Relaxed point defects in Zr5Ti7O24 (Pc)

Each is one defect in a periodic cell, named by the atoms that it adds and removes. Nearby atoms may have rearranged, and its site needn't be the most stable one. Unless it was free, the lattice is the bulk crystal's, which may come from another functional.

One interstitial Cl atom (ClO96Ti28Zr20, charge +4, atomic moments summing to 0.9 μB), loosely relaxed in r2SCAN:
145
Lattice="-10.7032 0 0.0163 -5.3497 0 -10.0206 0 -14.3918 0" pbc="T T T"
O -12.448 -7.376 -9.808
O -7.086 -7.338 -9.802
O -15.132 -7.05 -9.791
O -9.773 -7.022 -9.798
O -12.29 -2.595 -9.503
O -6.862 -2.458 -9.415
O -9.485 -11.822 -9.335
O -14.143 -4.876 -9.292
O -14.785 -11.854 -9.248
O -11.421 -9.519 -9.197
O -6.062 -9.502 -9.211
O -8.723 -4.837 -9.225
O -12.107 -11.987 -8.966
O -6.741 -11.953 -8.961
O -14.845 -2.287 -9.035
O -9.427 -2.318 -9.009
O -14.007 -9.525 -8.717
O -8.645 -9.526 -8.732
O -11.305 -4.801 -8.725
O -5.956 -4.771 -8.738
O -8.417 -14.369 -8.543
O -5.737 -14.261 -8.347
O -13.696 -0.084 -8.335
Ti -4.739 -6.052 -8.154
O -11.084 -0.008 -8.247
Ti -12.739 -8.33 -8.117
Ti -7.386 -8.325 -8.142
Ti -10.028 -6.044 -8.12
Zr -13.037 -3.919 -7.928
Zr -7.594 -3.665 -7.851
Zr -10.286 -10.681 -7.814
Zr -4.982 -10.661 -7.789
Ti -7.35 -13.058 -7.536
Ti -12.819 -12.889 -7.504
Cl -12.324 -1.239 -7.523
Ti -4.733 -1.154 -7.521
Ti -9.538 -1.074 -7.528
O -11.078 -7.342 -7.3
O -5.744 -7.339 -7.299
O -13.751 -6.951 -7.324
O -8.415 -6.988 -7.306
O -8.585 -11.878 -6.875
O -11.089 -2.298 -6.894
O -13.994 -11.775 -6.799
O -4.059 -4.774 -6.767
O -5.744 -2.482 -6.81
O -12.153 -9.505 -6.682
O -6.789 -9.519 -6.717
O -9.438 -4.774 -6.724
O -13.649 -2.187 -6.704
O -8.404 -2.207 -6.576
O -11.315 -11.993 -6.512
O -5.97 -11.982 -6.46
O -9.536 -9.578 -6.199
O -4.199 -9.531 -6.198
O -12.201 -4.779 -6.236
O -6.849 -4.811 -6.24
O -6.991 -14.111 -5.996
O -12.462 -13.944 -5.879
O -9.674 -0.055 -5.874
O -4.351 -0.139 -5.872
Ti -10.8 -8.353 -5.642
Ti -5.478 -8.339 -5.631
Ti -13.457 -6.042 -5.621
Ti -8.114 -6.036 -5.639
Zr -7.844 -10.751 -5.285
Zr -13.227 -10.656 -5.199
Zr -5.227 -3.773 -5.21
Zr -10.548 -3.746 -5.19
Ti -10.757 -13.169 -5.055
Ti -5.424 -13.208 -5.042
O -12.458 -7.354 -4.79
O -7.118 -7.372 -4.801
O -9.77 -7.038 -4.812
O -4.418 -7.027 -4.823
Zr -7.876 -1.069 -4.821
Zr -2.618 -1.01 -4.755
O -9.591 -11.913 -4.367
O -4.249 -11.924 -4.359
O -12.211 -2.637 -4.375
O -6.849 -2.696 -4.317
O -6.09 -9.568 -4.218
O -11.444 -9.539 -4.201
O -3.431 -4.859 -4.235
O -8.787 -4.85 -4.228
O -9.53 -2.297 -4.067
O -4.145 -2.327 -4.052
O -6.852 -12.093 -3.957
O -12.177 -12.029 -3.943
O -8.66 -9.629 -3.699
O -3.331 -9.579 -3.675
O -6.014 -4.96 -3.689
O -11.35 -4.904 -3.708
O -11.404 -0.055 -3.57
O -6.041 -0.099 -3.552
O -3.341 -14.378 -3.214
O -8.664 -0.018 -3.246
Ti -7.397 -8.404 -3.141
Ti -2.046 -8.341 -3.119
Ti -10.06 -6.117 -3.124
Ti -4.702 -6.134 -3.113
Zr -5.031 -10.761 -2.797
Zr -10.372 -10.743 -2.824
Zr -7.624 -3.823 -2.763
Zr -2.297 -3.76 -2.804
Ti -4.865 -1.26 -2.577
Ti -10.218 -1.23 -2.634
Ti -7.495 -13.161 -2.467
Ti -2.134 -13.115 -2.486
O -11.101 -7.393 -2.292
O -5.741 -7.426 -2.299
O -8.42 -7.066 -2.314
O -3.063 -7.038 -2.285
O -5.935 -2.58 -1.878
O -11.302 -2.529 -1.901
O -8.728 -11.986 -1.769
O -3.362 -11.947 -1.809
O -6.803 -9.57 -1.697
O -1.47 -9.514 -1.692
O -9.45 -4.896 -1.728
O -4.101 -4.882 -1.714
O -8.678 -2.438 -1.573
O -3.297 -2.413 -1.553
O -6.063 -12.078 -1.514
O -11.456 -11.982 -1.492
O -9.575 -9.623 -1.206
O -4.226 -9.622 -1.202
O -6.846 -4.883 -1.163
O -1.501 -4.825 -1.202
O -7.127 -14.288 -0.872
O -1.742 -14.252 -0.947
O -9.783 -0.355 -0.938
O -4.442 -0.386 -0.926
Ti -8.135 -6.126 -0.658
Ti -10.805 -8.366 -0.615
Ti -5.433 -8.361 -0.61
Ti -2.768 -6.046 -0.612
Zr -7.896 -10.691 -0.256
Zr -2.526 -10.71 -0.271
Zr -5.129 -3.672 -0.292
Zr -10.537 -3.647 -0.307
Ti -8.196 -1.3 -0.214
Ti -2.714 -1.265 -0.172
Zr -5.33 -13.262 -0.023
Zr -10.67 -13.197 -0.041

One interstitial Cl atom (ClO96Ti28Zr20, charge +6, atomic moments summing to 0.9 μB), loosely relaxed in r2SCAN:
145
Lattice="-10.7032 0 0.0163 -5.3497 0 -10.0206 0 -14.3918 0" pbc="T T T"
O -12.421 -7.36 -9.764
O -7.067 -7.345 -9.777
O -15.105 -7.035 -9.77
O -9.777 -6.994 -9.776
O -6.846 -2.462 -9.433
O -9.508 -11.811 -9.316
O -14.802 -11.832 -9.237
O -11.437 -9.541 -9.189
O -6.073 -9.502 -9.193
O -8.706 -4.85 -9.208
O -14.114 -4.836 -9.245
O -14.896 -2.216 -9.095
O -12.275 -2.17 -9.084
O -12.122 -12.07 -9.024
O -6.776 -11.953 -8.995
O -9.383 -2.324 -8.995
O -14.009 -9.515 -8.691
O -8.661 -9.516 -8.713
O -5.932 -4.77 -8.726
O -11.292 -4.665 -8.683
O -8.395 -14.346 -8.57
O -13.765 -0.007 -8.504
O -5.73 -14.252 -8.368
O -11.097 -0.2 -8.367
Ti -12.729 -8.329 -8.09
Ti -7.407 -8.313 -8.12
Ti -4.74 -6.066 -8.145
Ti -10.065 -6.004 -8.095
Zr -7.555 -3.683 -7.864
Zr -10.302 -10.688 -7.791
Zr -4.988 -10.628 -7.766
Cl -12.113 -1.249 -7.832
Zr -13.099 -3.965 -7.736
Ti -12.908 -12.905 -7.554
Ti -7.319 -13.045 -7.527
Ti -4.72 -1.179 -7.527
Ti -9.376 -1.071 -7.505
O -11.074 -7.332 -7.27
O -5.748 -7.337 -7.28
O -13.746 -6.952 -7.297
O -8.427 -6.97 -7.292
O -11.15 -2.146 -7.032
O -8.594 -11.893 -6.872
O -14.029 -11.789 -6.78
O -5.758 -2.491 -6.814
O -12.138 -9.51 -6.671
O -6.789 -9.514 -6.706
O -9.442 -4.772 -6.69
O -4.065 -4.816 -6.718
O -13.722 -2.224 -6.73
O -11.369 -12.028 -6.554
O -5.972 -11.993 -6.481
O -8.376 -2.245 -6.547
O -12.376 -14.186 -6.169
O -9.537 -9.585 -6.186
O -4.198 -9.522 -6.177
O -12.18 -4.834 -6.167
O -6.844 -4.813 -6.218
O -6.97 -14.163 -6.035
O -4.333 -0.103 -5.902
O -9.655 -0.046 -5.928
Ti -10.789 -8.353 -5.618
Ti -5.499 -8.34 -5.62
Ti -13.479 -6.114 -5.559
Ti -8.102 -6.037 -5.624
Zr -7.867 -10.745 -5.295
Zr -13.231 -10.652 -5.202
Zr -5.225 -3.777 -5.193
Ti -10.801 -13.166 -5.114
Zr -10.521 -3.839 -5.108
Ti -5.422 -13.213 -5.041
Zr -2.612 -1.055 -4.865
O -12.439 -7.389 -4.756
O -7.109 -7.369 -4.775
O -4.408 -7.051 -4.795
O -9.761 -7.044 -4.773
Zr -7.849 -1.071 -4.802
O -9.669 -11.928 -4.372
O -12.2 -2.681 -4.418
O -4.308 -11.903 -4.342
O -6.823 -2.687 -4.256
O -11.448 -9.578 -4.188
O -6.108 -9.575 -4.212
O -8.766 -4.855 -4.188
O -3.419 -4.885 -4.21
O -12.303 -12.157 -4.068
O -9.532 -2.294 -4.104
O -6.951 -12.162 -4.048
O -4.143 -2.349 -4.041
O -8.661 -9.631 -3.683
O -11.449 -0.096 -3.676
O -3.313 -9.585 -3.65
O -5.994 -4.954 -3.648
O -11.323 -4.938 -3.634
O -6.05 -0.107 -3.56
O -8.705 -0.026 -3.276
O -3.358 -0.024 -3.282
Ti -7.4 -8.406 -3.118
Ti -2.02 -8.358 -3.077
Ti -10.007 -6.15 -3.07
Ti -4.695 -6.148 -3.098
Zr -10.347 -10.715 -2.787
Zr -5.004 -10.679 -2.798
Zr -2.279 -3.767 -2.798
Zr -7.59 -3.825 -2.696
Ti -10.284 -1.227 -2.741
Ti -4.867 -1.264 -2.589
Ti -7.549 -13.141 -2.523
Ti -2.193 -13.143 -2.526
O -11.075 -7.414 -2.258
O -5.722 -7.437 -2.276
O -8.386 -7.061 -2.258
O -3.045 -7.051 -2.262
O -11.289 -2.535 -1.928
O -8.736 -11.963 -1.769
O -3.414 -11.999 -1.763
O -5.939 -2.548 -1.751
O -6.791 -9.553 -1.677
O -1.438 -9.531 -1.668
O -9.401 -4.896 -1.693
O -4.059 -4.898 -1.705
O -11.476 -12.013 -1.584
O -6.086 -12.041 -1.625
O -8.65 -2.43 -1.526
O -3.303 -2.44 -1.541
O -9.552 -9.609 -1.177
O -4.207 -9.601 -1.179
O -1.486 -4.825 -1.181
O -6.793 -4.863 -1.099
O -1.755 -14.269 -0.993
O -9.86 -0.279 -1.041
O -7.134 -14.253 -0.923
O -4.43 -0.38 -0.944
Ti -10.787 -8.363 -0.57
Ti -5.432 -8.342 -0.573
Ti -8.104 -6.094 -0.6
Ti -2.735 -6.061 -0.598
Zr -2.555 -10.687 -0.256
Zr -5.015 -3.716 -0.318
Zr -10.513 -3.64 -0.309
Ti -8.391 -1.101 -0.3
Zr -5.303 -13.161 -0.199
Zr -7.891 -10.671 -0.238
Ti -2.702 -1.27 -0.189
Zr -10.725 -13.138 -0.047

One interstitial Co atom (CoO96Ti28Zr20, charge +3), loosely relaxed in r2SCAN:
145
Lattice="-10.7032 0 0.0163 -5.3497 0 -10.0206 0 -14.3918 0" pbc="T T T"
O -12.437 -7.358 -9.79
O -7.071 -7.352 -9.807
O -15.12 -7.019 -9.782
O -9.767 -7.021 -9.792
O -6.879 -2.465 -9.416
O -14.816 -11.829 -9.294
O -9.501 -11.803 -9.347
O -11.414 -9.521 -9.198
O -6.057 -9.513 -9.213
O -8.699 -4.854 -9.207
O -14.091 -4.833 -9.232
O -12.324 -2.328 -9.16
O -14.948 -2.223 -9.07
O -12.125 -11.989 -9
O -6.789 -11.983 -9.009
O -9.436 -2.347 -9.012
O -13.997 -9.521 -8.709
O -8.645 -9.519 -8.721
O -5.93 -4.755 -8.723
O -11.279 -4.748 -8.719
O -8.432 -0.038 -8.531
O -13.701 -0.084 -8.418
O -11.086 -0.013 -8.362
O -5.741 -14.244 -8.349
Ti -12.726 -8.326 -8.111
Ti -7.378 -8.31 -8.134
Ti -10.044 -6.024 -8.117
Ti -4.717 -6.014 -8.14
Zr -10.291 -10.698 -7.802
Zr -4.985 -10.685 -7.796
Zr -13.001 -3.85 -7.797
Zr -7.601 -3.635 -7.841
Ti -7.397 -13.137 -7.581
Ti -12.817 -12.945 -7.571
Co -12.359 -1.159 -7.628
Ti -4.732 -1.173 -7.521
Ti -9.745 -1.149 -7.495
O -11.066 -7.351 -7.285
O -5.727 -7.331 -7.301
O -13.744 -6.972 -7.292
O -8.409 -6.997 -7.304
O -8.6 -11.896 -6.888
O -13.995 -11.84 -6.818
O -5.773 -2.472 -6.792
O -11.11 -2.353 -6.842
O -12.138 -9.529 -6.689
O -6.787 -9.506 -6.713
O -9.433 -4.807 -6.706
O -4.045 -4.782 -6.722
O -13.707 -2.145 -6.745
O -8.44 -2.235 -6.565
O -11.344 -12.053 -6.534
O -5.995 -11.969 -6.48
O -12.346 -14.291 -6.195
O -9.535 -9.599 -6.197
O -4.198 -9.558 -6.208
O -12.174 -4.831 -6.196
O -6.844 -4.808 -6.231
O -6.981 -14.117 -6.017
O -9.645 -0.058 -5.898
O -4.34 -0.099 -5.882
Ti -10.791 -8.365 -5.63
Ti -5.467 -8.342 -5.638
Ti -13.453 -6.072 -5.593
Ti -8.108 -6.029 -5.636
Zr -7.835 -10.77 -5.324
Zr -13.233 -10.695 -5.23
Zr -5.225 -3.771 -5.197
Zr -10.534 -3.7 -5.225
Ti -10.76 -13.185 -5.076
Ti -5.428 -13.196 -5.069
Zr -7.882 -1.084 -4.872
Zr -2.616 -1.062 -4.85
O -12.44 -7.388 -4.774
O -7.098 -7.365 -4.8
O -9.756 -7.061 -4.796
O -4.405 -7.042 -4.808
O -9.636 -11.937 -4.369
O -4.284 -11.904 -4.364
O -12.228 -2.67 -4.371
O -6.835 -2.682 -4.289
O -11.437 -9.594 -4.201
O -6.067 -9.559 -4.215
O -8.755 -4.862 -4.21
O -3.411 -4.879 -4.206
O -12.301 -12.196 -4.101
O -6.888 -12.1 -3.996
O -4.151 -2.351 -4.045
O -9.499 -2.323 -4.021
O -8.632 -9.634 -3.714
O -3.305 -9.598 -3.681
O -11.315 -4.89 -3.693
O -5.994 -4.945 -3.66
O -11.391 -0.097 -3.637
O -6.017 -0.083 -3.564
O -8.651 -0.026 -3.28
O -3.323 -0.033 -3.265
Ti -7.391 -8.387 -3.144
Ti -2.028 -8.372 -3.106
Ti -10.043 -6.099 -3.122
Ti -4.687 -6.134 -3.105
Zr -10.316 -10.704 -2.788
Zr -5.018 -10.743 -2.798
Zr -2.283 -3.748 -2.784
Zr -7.633 -3.784 -2.739
Ti -4.856 -1.251 -2.596
Ti -10.212 -1.21 -2.639
Ti -7.491 -13.157 -2.498
Ti -2.154 -13.147 -2.523
O -11.074 -7.404 -2.285
O -5.729 -7.418 -2.291
O -8.391 -7.055 -2.288
O -3.044 -7.055 -2.28
O -11.295 -2.519 -1.903
O -8.682 -11.939 -1.799
O -3.331 -11.945 -1.817
O -5.963 -2.528 -1.801
O -6.79 -9.556 -1.697
O -1.427 -9.544 -1.69
O -9.435 -4.895 -1.702
O -4.092 -4.898 -1.685
O -6.038 -12.081 -1.561
O -11.402 -12.05 -1.618
O -8.668 -2.454 -1.488
O -3.321 -2.445 -1.521
O -9.54 -9.588 -1.2
O -4.209 -9.604 -1.206
O -1.491 -4.831 -1.19
O -6.84 -4.838 -1.136
O -1.75 -14.273 -0.963
O -4.411 -0.363 -0.969
O -9.771 -0.31 -0.977
O -7.122 -14.272 -0.905
Ti -5.43 -8.353 -0.601
Ti -10.788 -8.338 -0.595
Ti -8.121 -6.08 -0.623
Ti -2.756 -6.048 -0.606
Zr -7.882 -10.673 -0.257
Zr -2.537 -10.693 -0.256
Zr -5.096 -3.656 -0.305
Zr -10.515 -3.613 -0.304
Ti -8.197 -1.233 -0.172
Zr -10.705 -13.202 -0.055
Ti -2.734 -1.254 -0.126
Zr -5.316 -13.264 -0.049

One interstitial Co atom (CoO96Ti28Zr20, charge +1, atomic moments summing to 2 μB), loosely relaxed in r2SCAN:
145
Lattice="-10.7032 0 0.0163 -5.3497 0 -10.0206 0 -14.3918 0" pbc="T T T"
O -12.427 -7.343 -9.809
O -7.067 -7.338 -9.815
O -15.117 -7.03 -9.803
O -9.758 -7.028 -9.808
O -6.884 -2.456 -9.403
O -14.83 -11.794 -9.31
O -9.478 -11.78 -9.336
O -12.259 -2.452 -9.339
O -11.381 -9.495 -9.196
O -6.037 -9.51 -9.215
O -14.089 -4.842 -9.236
O -8.709 -4.843 -9.214
O -6.781 -11.984 -8.955
O -12.117 -11.94 -8.967
O -14.898 -2.275 -9.017
O -9.475 -2.33 -9.008
O -13.976 -9.521 -8.733
O -8.622 -9.523 -8.738
O -11.288 -4.781 -8.721
O -5.933 -4.754 -8.732
O -13.829 -14.386 -8.482
O -8.462 -0.041 -8.509
O -5.799 -14.27 -8.314
O -11.092 -14.23 -8.35
Ti -7.369 -8.32 -8.152
Ti -4.718 -6.018 -8.16
Ti -12.721 -8.321 -8.138
Ti -10.039 -6.027 -8.134
Zr -10.304 -10.702 -7.792
Zr -4.979 -10.693 -7.787
Zr -13.009 -3.78 -7.809
Zr -7.624 -3.622 -7.829
Co -12.354 -1.184 -7.677
Ti -7.434 -13.163 -7.575
Ti -12.796 -13.008 -7.573
Ti -9.921 -1.164 -7.507
Ti -4.746 -1.194 -7.505
O -11.061 -7.343 -7.295
O -5.716 -7.334 -7.305
O -13.744 -6.985 -7.31
O -8.395 -7.004 -7.311
O -8.624 -11.897 -6.883
O -13.997 -11.857 -6.836
O -11.141 -2.476 -6.803
O -5.855 -2.461 -6.808
O -12.143 -9.501 -6.692
O -6.785 -9.505 -6.711
O -9.435 -4.834 -6.705
O -4.076 -4.812 -6.728
O -8.523 -2.262 -6.566
O -13.85 -2.216 -6.643
O -11.381 -11.962 -6.454
O -6.009 -11.95 -6.447
O -9.533 -9.586 -6.205
O -4.185 -9.563 -6.212
O -12.199 -4.827 -6.207
O -6.853 -4.8 -6.236
O -12.367 -14.151 -6.046
O -7.022 -14.083 -5.97
O -9.704 -0.082 -5.878
O -4.383 -0.107 -5.885
Ti -10.793 -8.351 -5.638
Ti -5.455 -8.343 -5.643
Ti -13.462 -6.061 -5.621
Ti -8.102 -6.036 -5.643
Zr -7.833 -10.786 -5.324
Zr -13.194 -10.734 -5.271
Zr -10.529 -3.708 -5.232
Zr -5.21 -3.744 -5.219
Ti -10.781 -13.197 -5.057
Ti -5.433 -13.184 -5.055
Zr -7.937 -1.118 -4.931
Zr -2.64 -1.099 -4.908
O -12.443 -7.375 -4.792
O -7.096 -7.37 -4.807
O -9.753 -7.054 -4.804
O -4.406 -7.048 -4.809
O -9.59 -11.948 -4.377
O -4.233 -11.93 -4.366
O -6.835 -2.657 -4.313
O -12.208 -2.642 -4.343
O -11.407 -9.559 -4.2
O -6.049 -9.55 -4.209
O -8.744 -4.872 -4.207
O -3.407 -4.87 -4.217
O -12.196 -12.074 -3.955
O -6.838 -12.069 -3.957
O -9.488 -2.361 -3.986
O -4.154 -2.362 -4.01
O -8.626 -9.648 -3.716
O -3.28 -9.622 -3.706
O -11.327 -4.894 -3.694
O -5.988 -4.918 -3.69
O -11.31 -0.018 -3.535
O -5.948 -0.022 -3.513
O -8.594 -0.061 -3.281
O -3.257 -0.046 -3.274
Ti -7.399 -8.389 -3.148
Ti -2.038 -8.367 -3.132
Ti -10.049 -6.092 -3.128
Ti -4.697 -6.107 -3.115
Zr -10.354 -10.778 -2.819
Zr -5.01 -10.765 -2.822
Zr -2.296 -3.723 -2.783
Zr -7.658 -3.727 -2.748
Ti -10.171 -1.225 -2.588
Ti -4.831 -1.241 -2.573
Ti -7.479 -13.185 -2.488
Ti -2.121 -13.179 -2.492
O -11.079 -7.398 -2.298
O -5.729 -7.403 -2.304
O -8.399 -7.059 -2.293
O -3.044 -7.047 -2.292
O -11.307 -2.512 -1.885
O -5.957 -2.527 -1.854
O -8.708 -11.978 -1.808
O -3.359 -11.993 -1.798
O -6.811 -9.521 -1.684
O -1.46 -9.519 -1.688
O -9.453 -4.891 -1.705
O -4.106 -4.889 -1.695
O -11.44 -12.006 -1.489
O -6.091 -12.005 -1.511
O -8.694 -2.435 -1.471
O -3.324 -2.428 -1.501
O -9.567 -9.619 -1.232
O -4.213 -9.622 -1.23
O -6.857 -4.827 -1.171
O -1.501 -4.817 -1.195
O -9.76 -0.311 -0.961
O -4.402 -0.341 -0.952
O -7.099 -14.26 -0.897
O -1.741 -14.272 -0.919
Ti -10.782 -8.36 -0.623
Ti -5.421 -8.36 -0.624
Ti -8.123 -6.072 -0.632
Ti -2.761 -6.043 -0.616
Zr -7.877 -10.709 -0.283
Zr -2.507 -10.729 -0.272
Zr -10.508 -3.611 -0.307
Zr -5.149 -3.637 -0.293
Ti -8.157 -1.205 -0.075
Ti -2.751 -1.24 -0.085
Zr -10.676 -13.227 0.006
Zr -5.296 -13.215 -0.049

One interstitial Co atom (CoO96Ti28Zr20, charge +2, atomic moments summing to 1 μB), loosely relaxed in r2SCAN:
145
Lattice="-10.7032 0 0.0163 -5.3497 0 -10.0206 0 -14.3918 0" pbc="T T T"
O -12.437 -7.361 -9.804
O -7.074 -7.348 -9.813
O -15.121 -7.033 -9.792
O -9.765 -7.027 -9.8
O -12.256 -2.469 -9.356
O -6.868 -2.452 -9.413
O -14.817 -11.827 -9.293
O -9.492 -11.799 -9.344
O -11.408 -9.518 -9.201
O -6.052 -9.517 -9.216
O -14.094 -4.852 -9.242
O -8.704 -4.849 -9.209
O -12.119 -11.987 -8.981
O -6.781 -11.99 -8.987
O -14.882 -2.281 -9.032
O -9.441 -2.343 -9.006
O -13.992 -9.525 -8.718
O -8.636 -9.52 -8.727
O -11.287 -4.778 -8.719
O -5.932 -4.753 -8.735
O -8.459 -0.026 -8.535
O -13.733 -0.073 -8.424
O -11.112 -14.37 -8.336
O -5.759 -14.267 -8.338
Ti -4.717 -6.014 -8.15
Ti -12.729 -8.321 -8.123
Ti -7.371 -8.312 -8.141
Ti -10.039 -6.024 -8.126
Zr -10.296 -10.696 -7.802
Zr -4.979 -10.691 -7.793
Zr -13.009 -3.803 -7.839
Zr -7.604 -3.628 -7.845
Ti -7.414 -13.147 -7.582
Co -12.378 -1.177 -7.634
Ti -12.797 -12.98 -7.543
Ti -9.803 -1.162 -7.494
Ti -4.725 -1.177 -7.51
O -11.066 -7.347 -7.296
O -5.723 -7.333 -7.306
O -13.748 -6.977 -7.302
O -8.404 -6.999 -7.305
O -8.602 -11.895 -6.89
O -13.987 -11.842 -6.824
O -5.786 -2.471 -6.803
O -11.123 -2.385 -6.841
O -12.144 -9.511 -6.69
O -6.785 -9.509 -6.713
O -9.436 -4.808 -6.708
O -4.062 -4.785 -6.734
O -13.729 -2.151 -6.709
O -8.451 -2.222 -6.581
O -11.341 -11.996 -6.503
O -5.992 -11.968 -6.47
O -9.534 -9.589 -6.201
O -4.193 -9.56 -6.209
O -12.195 -4.809 -6.217
O -6.851 -4.805 -6.242
O -12.364 -14.13 -6.034
O -6.999 -14.103 -6.004
O -9.672 -0.067 -5.886
O -4.358 -0.106 -5.887
Ti -10.794 -8.355 -5.639
Ti -5.461 -8.342 -5.64
Ti -13.455 -6.051 -5.614
Ti -8.106 -6.029 -5.639
Zr -7.836 -10.781 -5.317
Zr -13.213 -10.705 -5.245
Zr -5.222 -3.766 -5.206
Zr -10.543 -3.707 -5.226
Ti -10.777 -13.195 -5.066
Ti -5.429 -13.191 -5.065
Zr -7.899 -1.088 -4.884
Zr -2.611 -1.06 -4.864
O -12.446 -7.37 -4.786
O -7.102 -7.37 -4.804
O -9.758 -7.054 -4.804
O -4.409 -7.04 -4.812
O -9.609 -11.933 -4.376
O -4.257 -11.919 -4.364
O -12.218 -2.656 -4.362
O -6.846 -2.682 -4.318
O -11.424 -9.566 -4.203
O -6.061 -9.559 -4.214
O -8.758 -4.863 -4.214
O -3.415 -4.871 -4.213
O -4.152 -2.346 -4.051
O -12.231 -12.1 -4.007
O -6.863 -12.094 -3.979
O -9.5 -2.329 -4.022
O -8.632 -9.64 -3.713
O -3.297 -9.606 -3.693
O -11.327 -4.895 -3.701
O -5.999 -4.941 -3.678
O -11.361 -0.064 -3.577
O -6.002 -0.076 -3.559
O -8.631 -0.036 -3.273
O -3.3 -0.022 -3.266
Ti -7.392 -8.394 -3.146
Ti -2.033 -8.365 -3.122
Ti -10.049 -6.099 -3.127
Ti -4.693 -6.121 -3.107
Zr -5.013 -10.758 -2.803
Zr -10.338 -10.747 -2.813
Zr -7.647 -3.765 -2.75
Zr -2.29 -3.738 -2.783
Ti -10.187 -1.219 -2.609
Ti -4.841 -1.247 -2.598
Ti -7.477 -13.175 -2.484
Ti -2.132 -13.149 -2.509
O -11.079 -7.401 -2.292
O -5.73 -7.417 -2.296
O -8.399 -7.062 -2.298
O -3.047 -7.051 -2.287
O -11.299 -2.522 -1.899
O -5.949 -2.545 -1.868
O -8.681 -11.963 -1.797
O -3.331 -11.954 -1.81
O -6.794 -9.56 -1.695
O -1.443 -9.537 -1.696
O -9.448 -4.896 -1.707
O -4.104 -4.893 -1.691
O -11.405 -12.037 -1.552
O -6.037 -12.08 -1.54
O -8.684 -2.443 -1.499
O -3.317 -2.43 -1.521
O -9.554 -9.612 -1.214
O -4.209 -9.614 -1.214
O -6.853 -4.843 -1.16
O -1.498 -4.826 -1.194
O -4.417 -0.363 -0.961
O -9.763 -0.329 -0.954
O -7.11 -14.283 -0.895
O -1.746 -14.271 -0.942
Ti -10.785 -8.355 -0.611
Ti -5.428 -8.359 -0.612
Ti -8.125 -6.083 -0.635
Ti -2.764 -6.043 -0.611
Zr -7.88 -10.695 -0.257
Zr -2.521 -10.706 -0.258
Zr -10.509 -3.615 -0.312
Zr -5.145 -3.634 -0.293
Ti -8.153 -1.256 -0.121
Ti -2.738 -1.246 -0.118
Zr -5.312 -13.262 -0.023
Zr -10.684 -13.22 -0.031
